Relaxed surfaces of Ti3Se4 (P63/m)

Miller indices refer to the conventional cell with roughly a = 9.9 Å, c = 3.6 Å. A slab's termination, or an adsorbate's site, needn't be the most stable one. Unless it was free, the lattice is the bulk crystal's, which may come from another functional.

A (11-20) slab (16 Se and 12 Ti atoms), relaxed in RPBE:
28
Lattice="3.6077 0 0 0 17.3685 0 0 0 24.7243" pbc="T T F"
Se 0.902 11.442 7.201
Se 0.902 8.024 8.235
Ti 2.706 9.869 8.317
Se 0.902 3.408 8.565
Ti 2.706 12.791 8.686
Se 0.902 14.558 9.279
Ti 0.902 5.709 9.414
Ti 2.706 3.282 10.442
Se 2.706 11.038 10.523
Se 2.706 0.465 10.64
Se 2.706 5.814 11.122
Ti 0.902 12.818 11.187
Ti 0.902 16.231 11.581
Se 2.706 14.405 12.336
Se 0.902 2.966 12.388
Ti 2.706 1.14 13.143
Ti 2.706 4.553 13.537
Se 0.902 11.557 13.602
Se 0.902 16.906 14.084
Se 0.902 6.333 14.201
Ti 0.902 14.089 14.283
Ti 2.706 11.662 15.31
Se 2.706 2.813 15.445
Ti 0.902 4.58 16.038
Se 2.706 13.963 16.159
Ti 0.902 7.502 16.407
Se 2.706 9.347 16.489
Se 2.706 5.929 17.523

A (11-20) slab with H added as an adsorbate (1 H, 32 Se and 24 Ti atoms), relaxed in RPBE with the first 30 atoms held:
57
Lattice="7.2154 0 0 0 17.3685 0 0 0 24.7243" pbc="T T F"
Se 0.902 11.442 5.951
Se 4.51 11.442 5.951
Se 0.902 8.024 6.985
Se 4.51 8.024 6.985
Ti 2.706 9.869 7.067
Ti 6.313 9.869 7.067
Se 0.902 3.408 7.315
Se 4.51 3.408 7.315
Ti 2.706 12.791 7.436
Ti 6.313 12.791 7.436
Se 0.902 14.558 8.029
Se 4.51 14.558 8.029
Ti 0.902 5.709 8.164
Ti 4.51 5.709 8.164
Ti 2.706 3.282 9.192
Ti 6.313 3.282 9.192
Se 2.706 11.038 9.273
Se 6.313 11.038 9.273
Se 2.706 0.465 9.39
Se 6.313 0.465 9.39
Se 2.706 5.814 9.872
Se 6.313 5.814 9.872
Ti 0.902 12.818 9.937
Ti 4.51 12.818 9.937
Ti 0.902 16.231 10.331
Ti 4.51 16.231 10.331
Se 0.902 2.966 11.138
Se 4.51 2.966 11.138
Se 2.706 14.405 11.086
Se 6.313 14.405 11.086
Ti 2.713 1.148 11.888
Ti 6.306 1.148 11.888
Ti 2.707 4.533 12.289
Ti 6.312 4.533 12.289
Se 0.902 11.617 12.293
Se 4.51 11.596 12.544
Se 0.902 16.924 12.827
Se 4.51 16.914 12.83
Se 0.902 6.298 12.968
Se 4.51 6.3 12.967
Ti 0.902 14.167 13.003
Ti 4.51 14.123 13.06
Se 2.708 2.781 14.186
Se 6.311 2.781 14.186
Ti 2.491 11.72 14.173
Ti 6.529 11.72 14.173
Ti 0.902 4.538 14.797
Ti 4.51 4.541 14.799
Se 2.691 14.073 14.897
Se 6.328 14.073 14.897
Se 2.709 9.256 15.131
Se 6.31 9.256 15.131
H 0.902 11.543 15.114
Ti 0.902 7.455 15.18
Ti 4.51 7.455 15.176
Se 2.704 5.862 16.292
Se 6.315 5.862 16.292

A (11-20) slab with N added as an adsorbate (1 N, 32 Se and 24 Ti atoms), relaxed in RPBE with the first 30 atoms held:
57
Lattice="7.2154 0 0 0 17.3685 0 0 0 24.7243" pbc="T T F"
Se 0.902 11.442 5.951
Se 4.51 11.442 5.951
Se 0.902 8.024 6.985
Se 4.51 8.024 6.985
Ti 2.706 9.869 7.067
Ti 6.313 9.869 7.067
Se 0.902 3.408 7.315
Se 4.51 3.408 7.315
Ti 2.706 12.791 7.436
Ti 6.313 12.791 7.436
Se 0.902 14.558 8.029
Se 4.51 14.558 8.029
Ti 0.902 5.709 8.164
Ti 4.51 5.709 8.164
Ti 2.706 3.282 9.192
Ti 6.313 3.282 9.192
Se 2.706 11.038 9.273
Se 6.313 11.038 9.273
Se 2.706 0.465 9.39
Se 6.313 0.465 9.39
Se 2.706 5.814 9.872
Se 6.313 5.814 9.872
Ti 0.902 12.818 9.937
Ti 4.51 12.818 9.937
Ti 0.902 16.231 10.331
Ti 4.51 16.231 10.331
Se 0.902 2.966 11.138
Se 4.51 2.966 11.138
Se 2.706 14.405 11.086
Se 6.313 14.405 11.086
Ti 2.715 1.158 11.877
Ti 6.304 1.158 11.877
Ti 2.699 4.507 12.294
Ti 6.32 4.508 12.296
Se 0.904 11.678 12.386
Se 4.509 11.675 12.631
Se 4.509 16.945 12.822
Se 0.902 16.958 12.832
Se 4.509 6.245 12.987
Se 0.903 6.258 12.995
Ti 4.51 14.165 13.042
Ti 0.901 14.311 12.961
Se 2.708 2.735 14.174
Se 6.311 2.737 14.175
Ti 2.366 11.72 14.404
Ti 6.654 11.72 14.401
Ti 0.903 4.481 14.812
Ti 4.508 4.481 14.819
Se 2.714 14.202 14.839
Se 6.304 14.202 14.839
Se 6.284 9.12 15.046
Se 2.731 9.118 15.076
Ti 0.898 7.385 15.216
Ti 4.511 7.353 15.21
N 0.901 11.644 15.434
Se 2.699 5.749 16.33
Se 6.32 5.752 16.331

A (11-20) slab (32 Se and 24 Ti atoms), relaxed in RPBE with the first 30 atoms held:
56
Lattice="7.2154 0 0 0 17.3685 0 0 0 24.7243" pbc="T T F"
Se 0.902 11.442 5.951
Se 4.51 11.442 5.951
Se 0.902 8.024 6.985
Se 4.51 8.024 6.985
Ti 2.706 9.869 7.067
Ti 6.313 9.869 7.067
Se 0.902 3.408 7.315
Se 4.51 3.408 7.315
Ti 2.706 12.791 7.436
Ti 6.313 12.791 7.436
Se 0.902 14.558 8.029
Se 4.51 14.558 8.029
Ti 0.902 5.709 8.164
Ti 4.51 5.709 8.164
Ti 2.706 3.282 9.192
Ti 6.313 3.282 9.192
Se 2.706 11.038 9.273
Se 6.313 11.038 9.273
Se 2.706 0.465 9.39
Se 6.313 0.465 9.39
Se 2.706 5.814 9.872
Se 6.313 5.814 9.872
Ti 0.902 12.818 9.937
Ti 4.51 12.818 9.937
Ti 0.902 16.231 10.331
Ti 4.51 16.231 10.331
Se 0.902 2.966 11.138
Se 4.51 2.966 11.138
Se 2.706 14.405 11.086
Se 6.313 14.405 11.086
Ti 2.712 1.143 11.892
Ti 6.307 1.143 11.892
Ti 2.71 4.549 12.287
Ti 6.309 4.549 12.287
Se 0.902 11.552 12.293
Se 4.51 11.568 12.422
Se 0.902 16.91 12.827
Se 4.51 16.904 12.836
Se 0.902 6.323 12.954
Se 4.509 6.332 12.958
Ti 0.902 14.071 13.03
Ti 4.51 14.11 13.036
Ti 2.608 11.663 14.069
Ti 6.411 11.663 14.07
Se 2.707 2.807 14.193
Se 6.312 2.808 14.193
Ti 0.903 4.572 14.793
Ti 4.509 4.575 14.789
Se 2.708 13.971 14.907
Se 6.312 13.971 14.908
Ti 0.902 7.484 15.162
Ti 4.51 7.503 15.164
Se 2.693 9.335 15.23
Se 6.326 9.335 15.229
Se 2.708 5.92 16.279
Se 6.311 5.919 16.278
